Mg2Pd10AlGa3 (Amm2)

Mg2Pd10AlGa3 was modelled from MgPt5Al2 (I4/mmm; itself a constructed crystal) by replacing Pt by Pd, then replacing 75% of the Al by Ga in an ordered pattern.

Method
VASP relaxed the cell in r2SCAN, with PBE PAW potentials (Mg, Al, Ga_d, Pd), a 450 eV cutoff, Gaussian smearing of 0.1 eV. A copy was also relaxed with the machine-learned potential PET-OMat-S.

Computing times, on virtual CPUs of a shared Intel Xeon server
Method | k-points | One run
r2SCAN (VASP) | 6×6×6 | 3.1 min on 6 CPUs
PET-OMat-S | n/a | under 1 s on 1 CPU
One run is the wall time to compute the 16-atom cell from scratch, at fixed geometry with those k-points, plus any analysis of its bands, orbitals and charges, which differs between methods.

The density of states is a broadened average over interpolated bands, and can be 20% or more from the value at the Fermi level itself.

Structure
The crystal is orthorhombic, Amm2 (No. 38), with a = 5.801 Å, b = 5.804 Å, c = 14.097 Å. Its sites are Mg 2a (0, 0, 0.0005), 2b (1/2, 0, 0.4996); Ga 2b (1/2, 0, 0.7521), 2a (0, 0, 0.2520), 2a (0, 0, 0.7477); Al 2b (1/2, 0, 0.2481); Pd 2b (1/2, 0, 0.0003), 2a (0, 0, 0.4996), 8f (0.251, 0.249, 0.1384), 8f (0.251, 0.249, 0.3616).

Properties
Method | Formation energy (eV/atom) | Volume per atom (Å³) | Bulk modulus (GPa) | Density of states within 0.4 eV of E_F (states/eV per atom)
r2SCAN | −0.673 | 14.83 | n/a | 0.34
PET-OMat-S | −0.671 | 15.23 | 129 | n/a

It has no band gap in r2SCAN, and the states at the Fermi level are mainly Pd d.

Stability
At 0 K, PET-OMat-S finds no imaginary vibration in a supercell of 64 atoms.